Relaxed structures: YNiZn4

The amount of Ga in YNiZn4 was varied, by putting it in place of one Zn atom (8-fold site) in cells of 36, 18 and 12 atoms. In each cell the atoms and the lattice relaxed.

YNiZn4 (P-6m2), relaxed in PBEsol:
{"group": "P-6m2", "cell": {"a": 5.089, "c": 4.132}, "sites": [["Ni", "1a", 0, 0, 0], ["Y", "1e", "2/3", "1/3", 0], ["Zn", "1c", "1/3", "2/3", 0], ["Zn", "3k", 0.1633, 0.3267, 0.5]]}

YNiZn4 (P-6m2), relaxed in r2SCAN+rVV10:
{"group": "P-6m2", "cell": {"a": 5.105, "c": 4.135}, "sites": [["Ni", "1a", 0, 0, 0], ["Y", "1e", "2/3", "1/3", 0], ["Zn", "1c", "1/3", "2/3", 0], ["Zn", "3k", 0.1632, 0.3264, 0.5]]}

YNiZn4 (P-6m2), relaxed in HSE06:
{"group": "P-6m2", "cell": {"a": 5.172, "c": 4.207}, "sites": [["Ni", "1a", 0, 0, 0], ["Y", "1e", "2/3", "1/3", 0], ["Zn", "1c", "1/3", "2/3", 0], ["Zn", "3k", 0.1628, 0.3255, 0.5]]}

Ga substituting for Zn (8-fold site) in YNiZn4 (P-6m2), 4.17% Ga, relaxed in r2SCAN:
{"group": "Amm2", "cell": {"a": 8.296, "b": 15.381, "c": 8.897}, "sites": [["Ga", "2b", 0.5, 0, 0.1735], ["Ni", "4c", 0.2501, 0, 0.3328], ["Ni", "8f", 0.2497, 0.1672, 0.8328], ["Y", "4c", 0.2507, 0, 0.6659], ["Y", "8f", 0.2527, 0.1656, 0.1668], ["Zn", "2a", 0, 0, 0.1699], ["Zn", "4c", 0.2488, 0, 0.9964], ["Zn", "4d", 0, 0.0814, 0.4144], ["Zn", "4d", 0, 0.0857, 0.9147], ["Zn", "4d", 0, 0.1668, 0.6698], ["Zn", "4d", 0, 0.2486, 0.9138], ["Zn", "4e", 0.5, 0.0816, 0.4202], ["Zn", "4e", 0.5, 0.0854, 0.9148], ["Zn", "4e", 0.5, 0.167, 0.6708], ["Zn", "4e", 0.5, 0.2483, 0.9149], ["Zn", "8f", 0.2496, 0.1674, 0.5002]]}

Ga substituting for Zn (8-fold site) in YNiZn4 (P-6m2), 4.17% Ga, relaxed in PBEsol:
{"group": "Amm2", "cell": {"a": 8.259, "b": 15.267, "c": 8.834}, "sites": [["Ga", "2a", 0, 0, 0.16], ["Ni", "4c", 0.2497, 0, 0.0006], ["Ni", "8f", 0.2503, 0.1672, 0.5004], ["Y", "4c", 0.2492, 0, 0.6676], ["Y", "8f", 0.2473, 0.1657, 0.1665], ["Zn", "2b", 0.5, 0, 0.1637], ["Zn", "4c", 0.2512, 0, 0.3371], ["Zn", "4d", 0, 0.0817, 0.9128], ["Zn", "4d", 0, 0.0853, 0.4184], ["Zn", "4d", 0, 0.167, 0.6628], ["Zn", "4d", 0, 0.2485, 0.4184], ["Zn", "4e", 0.5, 0.0815, 0.9187], ["Zn", "4e", 0.5, 0.0856, 0.4184], ["Zn", "4e", 0.5, 0.1667, 0.6638], ["Zn", "4e", 0.5, 0.2488, 0.4196], ["Zn", "8f", 0.2504, 0.1675, 0.8331]]}

Ga substituting for Zn (8-fold site) in YNiZn4 (P-6m2), 4.17% Ga, relaxed in r2SCAN+rVV10:
{"group": "Amm2", "cell": {"a": 8.266, "b": 15.313, "c": 8.858}, "sites": [["Ga", "2b", 0.5, 0, 0.1733], ["Ni", "4c", 0.2502, 0, 0.3329], ["Ni", "8f", 0.2497, 0.1672, 0.8328], ["Y", "4c", 0.2506, 0, 0.6658], ["Y", "8f", 0.2525, 0.1657, 0.1668], ["Zn", "2a", 0, 0, 0.1698], ["Zn", "4c", 0.2488, 0, 0.9964], ["Zn", "4d", 0, 0.0814, 0.4145], ["Zn", "4d", 0, 0.0856, 0.9148], ["Zn", "4d", 0, 0.1668, 0.6697], ["Zn", "4d", 0, 0.2486, 0.9139], ["Zn", "4e", 0.5, 0.0816, 0.4203], ["Zn", "4e", 0.5, 0.0853, 0.9148], ["Zn", "4e", 0.5, 0.1671, 0.6707], ["Zn", "4e", 0.5, 0.2484, 0.915], ["Zn", "8f", 0.2496, 0.1674, 0.5002]]}

Ga substituting for Zn (8-fold site) in YNiZn4 (P-6m2), 4.17% Ga, relaxed in HSE06:
{"group": "Amm2", "cell": {"a": 8.404, "b": 15.52, "c": 8.969}, "sites": [["Ga", "2b", 0.5, 0, 0.1738], ["Ni", "4c", 0.2504, 0, 0.3313], ["Ni", "8f", 0.2497, 0.167, 0.8329], ["Y", "4c", 0.2512, 0, 0.6655], ["Y", "8f", 0.2539, 0.1652, 0.167], ["Zn", "2a", 0, 0, 0.1701], ["Zn", "4c", 0.2493, 0, 0.9964], ["Zn", "4d", 0, 0.0811, 0.4141], ["Zn", "4d", 0, 0.086, 0.915], ["Zn", "4d", 0, 0.1667, 0.6701], ["Zn", "4d", 0, 0.2486, 0.9132], ["Zn", "4e", 0.5, 0.0814, 0.4194], ["Zn", "4e", 0.5, 0.0856, 0.9161], ["Zn", "4e", 0.5, 0.1663, 0.6713], ["Zn", "4e", 0.5, 0.2483, 0.9145], ["Zn", "8f", 0.2499, 0.1677, 0.5006]]}

Ga substituting for Zn (8-fold site) in YNiZn4 (P-6m2), 8.33% Ga, relaxed in r2SCAN:
18
Lattice="-5.1419 0.0057 -4.1394 2.5668 4.4458 -4.1403 2.5759 -4.4502 -4.1394" pbc="T T T"
Y -2.552 -4.437 -8.267
Ni -2.559 -1.486 -8.274
Y -0.002 0.002 -8.279
Zn 2.59 1.453 -8.272
Ga -1.332 -2.194 -6.209
Zn 1.323 -2.208 -6.207
Zn 3.834 -2.205 -6.209
Zn -2.609 -0.007 -6.215
Zn 2.573 -0.039 -6.202
Zn -1.255 2.243 -6.218
Zn 1.252 2.234 -6.211
Zn -0.001 4.411 -6.212
Y 0.001 -0.015 -4.152
Ni -2.558 -1.484 -4.144
Zn -2.538 1.482 -4.147
Zn 2.561 1.485 -4.14
Ni 0.002 2.963 -4.14
Zn 1.277 -2.187 -2.064

Ga substituting for Zn (8-fold site) in YNiZn4 (P-6m2), 8.33% Ga, relaxed in PBEsol:
18
Lattice="-5.1058 0.0072 -4.1204 2.5482 4.4136 -4.1223 2.5591 -4.4181 -4.1204" pbc="T T T"
Y -2.534 -4.405 -8.229
Ni -2.541 -1.475 -8.235
Y -0.001 0.003 -8.242
Zn 2.573 1.443 -8.236
Ga -1.32 -2.178 -6.181
Zn 1.314 -2.194 -6.178
Zn 3.811 -2.189 -6.18
Zn -2.592 -0.002 -6.187
Zn 2.556 -0.036 -6.173
Zn -1.248 2.226 -6.19
Zn 1.244 2.216 -6.184
Zn 0 4.381 -6.185
Ni -2.54 -1.472 -4.127
Y 0.001 -0.014 -4.132
Zn -2.52 1.472 -4.128
Zn 2.543 1.475 -4.122
Ni 0 2.943 -4.122
Zn 1.266 -2.171 -2.054

Ga substituting for Zn (8-fold site) in YNiZn4 (P-6m2), 8.33% Ga, relaxed in r2SCAN+rVV10:
18
Lattice="-5.1192 0.0059 -4.1251 2.5554 4.426 -4.1261 2.5647 -4.4304 -4.1251" pbc="T T T"
Y -0.001 0.002 -8.251
Y -2.542 -4.418 -8.239
Ni -2.549 -1.479 -8.246
Zn 2.579 1.448 -8.244
Ga -1.325 -2.185 -6.188
Zn 1.317 -2.199 -6.186
Zn 3.818 -2.195 -6.187
Zn -2.597 -0.006 -6.193
Zn 2.562 -0.037 -6.181
Zn -1.251 2.232 -6.196
Zn 1.247 2.223 -6.189
Zn -0.001 4.392 -6.191
Ni -2.548 -1.477 -4.13
Y 0.001 -0.014 -4.137
Zn -2.528 1.475 -4.133
Zn 2.551 1.478 -4.126
Ni 0.002 2.95 -4.126
Zn 1.271 -2.178 -2.057

Ga substituting for Zn (8-fold site) in YNiZn4 (P-6m2), 8.33% Ga, relaxed in HSE06:
18
Lattice="-5.1833 0.0011 -4.1886 2.5916 4.4888 -4.1898 2.5926 -4.4883 -4.1886" pbc="T T T"
Y -2.574 -4.475 -8.361
Ni -2.572 -1.515 -8.37
Ni 2.591 -1.495 -8.378
Y -0.002 0.003 -8.378
Zn 2.607 1.469 -8.372
Ga -1.347 -2.213 -6.283
Zn 1.325 -2.217 -6.279
Zn 3.856 -2.228 -6.287
Zn -2.626 -0.014 -6.29
Zn 2.598 -0.039 -6.272
Zn -1.259 2.26 -6.295
Zn 1.266 2.266 -6.281
Zn -0.009 4.451 -6.288
Ni -2.565 -1.502 -4.196
Y -0.002 -0.02 -4.205
Zn -2.56 1.499 -4.195
Zn 2.58 1.503 -4.189
Zn 1.292 -2.207 -2.087

Ga substituting for Zn (8-fold site) in YNiZn4 (P-6m2), 12.5% Ga, relaxed in r2SCAN:
12
Lattice="5.1476 -0.011 0 -2.5834 4.4524 0 0 0 8.2859" pbc="T T T"
Ni 0.007 2.957 0.005
Y -2.579 4.45 0.029
Zn -1.307 2.268 2.071
Ga 1.22 2.257 2.071
Zn -0.054 4.439 2.071
Ni 0.007 2.957 4.138
Y -2.579 4.45 4.114
Zn 2.595 1.463 4.162
Zn -1.247 2.24 6.214
Zn 1.264 2.231 6.214
Zn 0.001 4.401 6.214
Zn 2.595 1.463 8.266

Ga substituting for Zn (8-fold site) in YNiZn4 (P-6m2), 12.5% Ga, relaxed in PBEsol:
12
Lattice="5.1122 -0.0126 0 -2.567 4.421 0 0 0 8.2482" pbc="T T T"
Ni 0.005 2.936 0.005
Y -2.563 4.419 0.029
Ga 1.213 2.239 2.062
Zn -1.299 2.25 2.062
Zn -0.053 4.408 2.062
Zn 2.577 1.451 4.143
Ni 0.005 2.936 4.12
Y -2.563 4.419 4.095
Zn -1.241 2.223 6.186
Zn 1.256 2.214 6.186
Zn 0 4.372 6.186
Zn 2.577 1.451 8.229

Ga substituting for Zn (8-fold site) in YNiZn4 (P-6m2), 12.5% Ga, relaxed in r2SCAN+rVV10:
12
Lattice="5.1258 -0.0113 0 -2.5727 4.4334 0 0 0 8.2543" pbc="T T T"
Ni 0.006 2.944 0.004
Y -2.568 4.431 0.028
Ga 1.216 2.246 2.064
Zn -1.301 2.257 2.064
Zn -0.052 4.42 2.064
Zn 2.583 1.457 4.146
Ni 0.006 2.944 4.123
Y -2.568 4.431 4.099
Zn -1.243 2.23 6.191
Zn 1.259 2.221 6.191
Zn 0 4.384 6.191
Zn 2.583 1.457 8.235

Ga substituting for Zn (8-fold site) in YNiZn4 (P-6m2), 12.5% Ga, relaxed in HSE06:
12
Lattice="5.1872 -0.0078 0 -2.6003 4.4883 0 0 0 8.382" pbc="T T T"
Ni 0.016 2.978 0.011
Y -2.597 4.487 0.04
Zn -1.314 2.287 2.095
Ga 1.227 2.278 2.095
Zn -0.051 4.475 2.095
Zn 2.611 1.48 4.206
Ni 0.016 2.978 4.18
Y -2.597 4.487 4.151
Zn -1.252 2.26 6.286
Zn 1.274 2.252 6.286
Zn 0.004 4.435 6.286
Zn 2.611 1.48 8.367
